Relaxed crystal structures

Cu3VO6 (C2/c), relaxed in r2SCAN:
{"group": "C2/c", "cell": {"a": 13.075, "b": 5.75, "c": 8.699, "beta": 131.43}, "sites": [["Cu", "4c", 0.25, 0.25, 0], ["Cu", "4d", 0.25, 0.25, 0.5], ["Cu", "4e", 0, 0.0043, 0.25], ["V", "4e", 0, 0.5292, 0.25], ["O", "8f", 0.0794, 0.2601, 0.9468], ["O", "8f", 0.0876, 0.2485, 0.4409], ["O", "8f", 0.17, 0.4904, 0.3154]]}

Cu3VO6 (P-1), relaxed in r2SCAN:
{"group": "P-1", "cell": {"a": 5.702, "b": 5.755, "c": 7.03, "alpha": 79.83, "beta": 79.18, "gamma": 89.86}, "sites": [["Cu", "1d", 0.5, 0, 0], ["Cu", "1e", 0.5, 0.5, 0], ["Cu", "2i", 0.3366, 0.8162, 0.682], ["Cu", "2i", 0.8338, 0.8158, 0.6787], ["V", "2i", 0.0744, 0.2947, 0.8003], ["O", "2i", 0.0983, 0.5911, 0.6702], ["O", "2i", 0.1016, 0.0561, 0.663], ["O", "2i", 0.2695, 0.2574, 0.9605], ["O", "2i", 0.8061, 0.2614, 0.9418], ["O", "2i", 0.5603, 0.6011, 0.7228], ["O", "2i", 0.5616, 0.0162, 0.7181]]}

Cu3VO6 (P-1), relaxed in r2SCAN:
{"group": "P-1", "cell": {"a": 5.135, "b": 6.126, "c": 8.227, "alpha": 91.24, "beta": 68.96, "gamma": 69.15}, "sites": [["Cu", "1b", 0, 0, 0.5], ["Cu", "1g", 0, 0.5, 0.5], ["Cu", "2i", 0.3394, 0.1912, 0.1505], ["Cu", "2i", 0.665, 0.3672, 0.308], ["V", "2i", 0.0103, 0.2478, 0.8703], ["O", "2i", -0.0079, 0.0469, 0.7282], ["O", "2i", 0.017, 0.505, 0.7832], ["O", "2i", 0.3251, 0.1255, 0.9209], ["O", "2i", 0.7027, 0.327, 0.0609], ["O", "2i", 0.3509, 0.2446, 0.3751], ["O", "2i", 0.2376, 0.6773, 0.4799]]}

Cu3MoO6 (P-1), relaxed in r2SCAN:
{"group": "P-1", "cell": {"a": 5.089, "b": 6.169, "c": 8.541, "alpha": 92.12, "beta": 68.57, "gamma": 74.98}, "sites": [["Cu", "1b", 0, 0, 0.5], ["Cu", "1g", 0, 0.5, 0.5], ["Cu", "2i", 0.3171, 0.1723, 0.1708], ["Cu", "2i", 0.644, 0.3726, 0.3244], ["Mo", "2i", -0.0398, 0.2499, 0.8921], ["O", "2i", -0.073, 0.0491, 0.748], ["O", "2i", 0.036, 0.4845, 0.7894], ["O", "2i", 0.2593, 0.1227, 0.9509], ["O", "2i", 0.6343, 0.3437, 0.083], ["O", "2i", 0.3207, 0.2487, 0.3893], ["O", "2i", 0.2399, 0.6854, 0.4849]]}

Cu3VO6 (P-1), relaxed in r2SCAN:
{"group": "P-1", "cell": {"a": 5.179, "b": 5.557, "c": 9.391, "alpha": 74.57, "beta": 58.35, "gamma": 70.27}, "sites": [["Cu", "2i", 0.0194, 0.7457, 0.4889], ["Cu", "2i", 0.3726, 0.0929, 0.1545], ["Cu", "2i", 0.672, 0.1978, 0.3273], ["V", "2i", -0.037, 0.299, 0.8901], ["O", "2i", -0.0515, 0.0903, 0.7851], ["O", "2i", -0.0516, 0.6055, 0.7885], ["O", "2i", 0.307, 0.2093, 0.8898], ["O", "2i", 0.6689, 0.2829, 0.1013], ["O", "2i", 0.2752, 0.9377, 0.4687], ["O", "2i", 0.2769, 0.4166, 0.4617]]}

Cu3VO6 (P-1), relaxed in r2SCAN:
{"group": "P-1", "cell": {"a": 5.207, "b": 5.939, "c": 7.555, "alpha": 79.62, "beta": 112.2, "gamma": 92.74}, "sites": [["Cu", "2i", 0.0059, 0.6803, 0.3371], ["Cu", "2i", 0.5203, 0.9271, 0.3324], ["Cu", "2i", 0.4772, 0.419, 0.3223], ["V", "2i", 0.856, 0.2324, 0.0957], ["O", "2i", 0.7731, 0.9658, 0.1976], ["O", "2i", 0.7607, 0.4488, 0.1791], ["O", "2i", 0.2018, 0.233, 0.1581], ["O", "2i", 0.711, 0.2826, 0.8362], ["O", "2i", 0.315, 0.851, 0.5004], ["O", "2i", 0.2467, 0.417, 0.4951]]}

Cu3VO6 (C2/m), relaxed in r2SCAN:
{"group": "C2/m", "cell": {"a": 10.114, "b": 5.997, "c": 8.447, "beta": 124.38}, "sites": [["Cu", "4i", 0.1722, 0, 0.1787], ["Cu", "8j", 0.0758, 0.2583, 0.8254], ["V", "4i", 0.2046, 0, 0.5902], ["O", "4g", 0, 0.2105, 0], ["O", "4i", 0.0726, 0, 0.3274], ["O", "4i", 0.2732, 0, 0.0394], ["O", "4i", 0.3918, 0, 0.654], ["O", "8j", 0.175, 0.2394, 0.678]]}

Cu3VO6 (P21/c), relaxed in r2SCAN:
{"group": "P2_1/c", "cell": {"a": 5.201, "b": 5.929, "c": 14.881, "beta": 112.19}, "sites": [["Cu", "4e", 0.006, 0.6528, 0.9193], ["Cu", "4e", 0.5171, 0.893, 0.9151], ["Cu", "4e", 0.4774, 0.3815, 0.9112], ["V", "4e", 0.856, 0.1512, 0.7984], ["O", "4e", 0.7749, 0.9093, 0.8494], ["O", "4e", 0.7565, 0.3887, 0.84], ["O", "4e", 0.2021, 0.1635, 0.829], ["O", "4e", 0.7082, 0.352, 0.1692], ["O", "4e", 0.3148, 0.8547, -0.0002], ["O", "4e", 0.2511, 0.4204, 0.9961]]}

Cu3VO6 (P-1), relaxed in r2SCAN:
{"group": "P-1", "cell": {"a": 5.065, "b": 6.081, "c": 14.923, "alpha": 81.54, "beta": 109.17, "gamma": 95.58}, "sites": [["Cu", "1c", 0, 0.5, 0], ["Cu", "2i", 0.4871, 0.237, 0.0001], ["Cu", "1g", 0, 0.5, 0.5], ["Cu", "2i", 0.4646, 0.2488, 0.4977], ["Cu", "2i", 0.0118, 0.8345, 0.3316], ["Cu", "2i", 0.5237, 0.0886, 0.3328], ["Cu", "2i", 0.4986, 0.5724, 0.33], ["V", "2i", 0.8723, 0.3931, 0.2103], ["V", "2i", 0.1569, 0.9223, 0.1262], ["O", "2i", 0.7628, 0.143, 0.257], ["O", "2i", 0.7755, 0.6097, 0.2539], ["O", "2i", 0.2218, 0.392, 0.2453], ["O", "2i", 0.7598, 0.4311, 0.0811], ["O", "2i", 0.2769, 0.1745, 0.0877], ["O", "2i", 0.2541, 0.718, 0.0751], ["O", "2i", 0.8054, 0.9229, 0.089], ["O", "2i", 0.2815, 0.8634, 0.2556], ["O", "2i", 0.3079, -0.0005, 0.4163], ["O", "2i", 0.2848, 0.5294, 0.4247], ["O", "2i", 0.6959, 0.3141, 0.4127], ["O", "2i", 0.7803, 0.7507, 0.4173]]}

Cu3MoO6 (P-1), relaxed in r2SCAN:
{"group": "P-1", "cell": {"a": 5.651, "b": 6.106, "c": 7.973, "alpha": 77.67, "beta": 115.14, "gamma": 92.32}, "sites": [["Cu", "2i", 0.0208, 0.7083, 0.4056], ["Cu", "2i", 0.5327, 0.9222, 0.3487], ["Cu", "2i", 0.467, 0.4289, 0.3241], ["Mo", "2i", 0.8487, 0.235, 0.0978], ["O", "2i", 0.7843, 0.9748, 0.2297], ["O", "2i", 0.7411, 0.4517, 0.1569], ["O", "2i", 0.1882, 0.258, 0.1642], ["O", "2i", 0.6861, 0.2632, 0.8415], ["O", "2i", 0.3439, 0.8511, 0.5025], ["O", "2i", 0.2393, 0.4321, 0.5152]]}

Cu3VO6 (P-1), relaxed in r2SCAN:
{"group": "P-1", "cell": {"a": 5.571, "b": 5.886, "c": 7.839, "alpha": 77.83, "beta": 117.26, "gamma": 93.08}, "sites": [["Cu", "2i", 0, 0.6943, 0.3571], ["Cu", "2i", 0.5265, 0.928, 0.3375], ["Cu", "2i", 0.469, 0.4217, 0.316], ["V", "2i", 0.8602, 0.2382, 0.101], ["O", "2i", 0.7759, 0.979, 0.2164], ["O", "2i", 0.7815, 0.4585, 0.1656], ["O", "2i", 0.2013, 0.2362, 0.1713], ["O", "2i", 0.6909, 0.2854, 0.8376], ["O", "2i", 0.3405, 0.8417, 0.5018], ["O", "2i", 0.247, 0.4323, 0.5228]]}

Cu3VO6 (P-1), relaxed in HSE06:
{"group": "P-1", "cell": {"a": 5.338, "b": 5.987, "c": 7.542, "alpha": 79.94, "beta": 113.33, "gamma": 92.21}, "sites": [["Cu", "2i", 0.0151, 0.6869, 0.334], ["Cu", "2i", 0.529, 0.9279, 0.334], ["Cu", "2i", 0.4789, 0.4211, 0.3246], ["V", "2i", 0.8522, 0.2354, 0.1023], ["O", "2i", 0.787, 0.9707, 0.2058], ["O", "2i", 0.7568, 0.444, 0.1916], ["O", "2i", 0.1837, 0.2464, 0.1518], ["O", "2i", 0.6872, 0.2788, 0.8459], ["O", "2i", 0.3249, 0.8472, 0.4987], ["O", "2i", 0.259, 0.4276, 0.4802]]}

Cu3VO6 (P-1), relaxed in HSE06:
{"group": "P-1", "cell": {"a": 5.199, "b": 6.202, "c": 8.238, "alpha": 91.34, "beta": 69.67, "gamma": 68.65}, "sites": [["Cu", "1b", 0, 0, 0.5], ["Cu", "1g", 0, 0.5, 0.5], ["Cu", "2i", 0.3408, 0.1973, 0.1473], ["Cu", "2i", 0.669, 0.3696, 0.3028], ["V", "2i", 0.0165, 0.2462, 0.8671], ["O", "2i", -0.0023, 0.0572, 0.7205], ["O", "2i", 0.0213, 0.5016, 0.7885], ["O", "2i", 0.3238, 0.1209, 0.9198], ["O", "2i", 0.7159, 0.3206, 0.051], ["O", "2i", 0.353, 0.2601, 0.3696], ["O", "2i", 0.2139, 0.6862, 0.491]]}

Cu3VO6 (P-1), relaxed in r2SCAN:
{"group": "P-1", "cell": {"a": 6.116, "b": 6.539, "c": 7.047, "alpha": 102.08, "beta": 106.56, "gamma": 110.28}, "sites": [["Cu", "2i", 0.0395, 0.3768, 0.3358], ["Cu", "2i", 0.0395, 0.8727, 0.3351], ["Cu", "2i", 0.2735, 0.1668, 0.1266], ["V", "2i", 0.4307, 0.7255, 0.1798], ["O", "2i", 0.0193, 0.9232, 0.8056], ["O", "2i", 0.1103, 0.6765, 0.476], ["O", "2i", 0.2156, 0.4511, 0.1623], ["O", "2i", 0.2783, 0.1995, 0.6374], ["O", "2i", 0.324, 0.9304, 0.2506], ["O", "2i", 0.4418, 0.7129, 0.9419]]}

Cu3VO6 (P-1), relaxed in HSE06:
{"group": "P-1", "cell": {"a": 6.176, "b": 6.533, "c": 7.133, "alpha": 102.27, "beta": 105.28, "gamma": 109.84}, "sites": [["Cu", "2i", 0.0469, 0.383, 0.3417], ["Cu", "2i", 0.0417, 0.8779, 0.3389], ["Cu", "2i", 0.2721, 0.1667, 0.1258], ["V", "2i", 0.4365, 0.7289, 0.1848], ["O", "2i", 0.0094, 0.9116, 0.7966], ["O", "2i", 0.111, 0.6761, 0.4816], ["O", "2i", 0.2239, 0.4594, 0.1744], ["O", "2i", 0.2835, 0.199, 0.6412], ["O", "2i", 0.3253, 0.9292, 0.2471], ["O", "2i", 0.4524, 0.7136, 0.9538]]}

Cu3VO6 (P-1), relaxed in r2SCAN+rVV10:
{"group": "P-1", "cell": {"a": 5.167, "b": 5.913, "c": 7.532, "alpha": 79.6, "beta": 112.05, "gamma": 92.67}, "sites": [["Cu", "2i", 0.0045, 0.6794, 0.3359], ["Cu", "2i", 0.5192, 0.9268, 0.3325], ["Cu", "2i", 0.4785, 0.4182, 0.3223], ["V", "2i", 0.8568, 0.2319, 0.0943], ["O", "2i", 0.7699, 0.9648, 0.1944], ["O", "2i", 0.7606, 0.4501, 0.1768], ["O", "2i", 0.2054, 0.23, 0.1584], ["O", "2i", 0.715, 0.284, 0.8343], ["O", "2i", 0.3112, 0.8519, 0.5004], ["O", "2i", 0.2455, 0.4141, 0.4966]]}

Cu3VO6 (P-1), relaxed in r2SCAN+rVV10:
{"group": "P-1", "cell": {"a": 6.068, "b": 6.532, "c": 6.988, "alpha": 102.35, "beta": 107.11, "gamma": 110.46}, "sites": [["Cu", "2i", 0.0352, 0.3745, 0.3332], ["Cu", "2i", 0.0399, 0.8713, 0.3347], ["Cu", "2i", 0.2769, 0.1688, 0.1306], ["V", "2i", 0.4263, 0.7228, 0.1764], ["O", "2i", 0.0228, 0.9264, 0.8071], ["O", "2i", 0.1139, 0.6771, 0.4768], ["O", "2i", 0.2072, 0.4466, 0.1554], ["O", "2i", 0.2793, 0.2039, 0.6374], ["O", "2i", 0.3275, 0.9325, 0.253], ["O", "2i", 0.4335, 0.7083, 0.9346]]}
